Relaxed crystal structures

Hf3N4 (Cmmm), relaxed in PBE:
{"group": "Cmmm", "cell": {"a": 6.473, "b": 8.809, "c": 3.235}, "sites": [["Hf", "2a", 0, 0, 0], ["Hf", "4f", 0.25, 0.25, 0.5], ["N", "4h", 0.2217, 0, 0.5], ["N", "4i", 0, 0.2465, 0]]}

Hf3N4 (Fd-3m), relaxed in PBE:
{"group": "Fd-3m", "origin": 2, "cell": {"a": 9.089}, "sites": [["Hf", "8a", 0.125, 0.125, 0.125], ["Hf", "16d", 0.5, 0.5, 0.5], ["N", "32e", 0.2577, 0.2577, 0.2577]]}

Hf3N4 (P63/m), relaxed in PBE:
{"group": "P6_3/m", "cell": {"a": 8.774, "c": 3.563}, "sites": [["Hf", "6h", 0.1549, 0.7499, 0.25], ["N", "6h", 0.3264, 0.0155, 0.25], ["N", "2c", "1/3", "2/3", 0.25]]}

Hf3N4 (P2/m), relaxed in PBE:
{"group": "P2/m", "cell": {"a": 7.97, "b": 3.634, "c": 8.105, "beta": 107.7}, "sites": [["Hf", "2n", 0.2774, 0.5, 0.9575], ["Hf", "2m", 0.0922, 0, 0.2461], ["Hf", "2m", 0.4911, 0, 0.688], ["N", "2m", 0.2367, 0, 1.0684], ["N", "2n", -0.0343, 0.5, 0.2323], ["N", "2n", 0.4519, 0.5, 0.809], ["N", "2m", 0.3204, 0, 0.4407]]}

Hf3N4 (R-3), relaxed in PBE:
{"group": "R-3", "cell": {"a": 11.41, "c": 6.632}, "sites": [["Hf", "18f", 0.1977, 0.0345, 0.1909], ["N", "18f", 0.3031, 0.1755, -0.0352], ["N", "6c", 0, 0, 0.2364]]}

Hf3N4 (R-3), no spin, relaxed in PBE:
{"group": "R-3", "cell": {"a": 9.337, "c": 9.858}, "sites": [["Hf", "18f", 0.1938, 0.9863, 0.1335], ["N", "18f", 0.2642, 0.2482, 0.0794], ["N", "6c", 0, 0, 0.2174]]}

Hf3N4 (P-43m), relaxed in PBE:
{"group": "P-43m", "cell": {"a": 4.896}, "sites": [["Hf", "3c", 0, 0.5, 0.5], ["N", "4e", 0.2701, 0.2701, 0.2701]]}

Hf3N4 (Cmc21), relaxed in PBE:
{"group": "Cmc2_1", "cell": {"a": 3.565, "b": 11.409, "c": 12.081}, "sites": [["Hf", "4a", 0, 0.3241, 0.8677], ["Hf", "4a", 0, 0.0205, 0.0037], ["Hf", "4a", 0, 0.2929, 0.1389], ["N", "4a", 0, 0.2, -0.0061], ["N", "4a", 0, 0.9183, 0.8652], ["N", "4a", 0, 0.4547, 0.0645], ["N", "4a", 0, 0.7674, 0.2215]]}

Hf3N4 (Cm), relaxed in PBE:
{"group": "Cm", "cell": {"a": 17.811, "b": 3.528, "c": 8.539, "beta": 106.66}, "sites": [["Hf", "2a", 0, 0, 0], ["Hf", "2a", 0.5161, 0, 0.6466], ["Hf", "2a", 0.1841, 0, 0.6057], ["Hf", "2a", 0.6675, 0, 0.2438], ["Hf", "2a", 0.794, 0, 0.9632], ["Hf", "2a", 0.885, 0, 0.3223], ["N", "2a", 0.4939, 0, 0.8702], ["N", "2a", 0.4179, 0, 0.4509], ["N", "2a", 0.0732, 0, 0.6344], ["N", "2a", 0.6979, 0, 0.4932], ["N", "2a", 0.2581, 0, 0.8364], ["N", "2a", 0.1061, 0, 0.1781], ["N", "2a", 0.7698, 0, 0.182], ["N", "2a", 0.9092, 0, 0.1007]]}
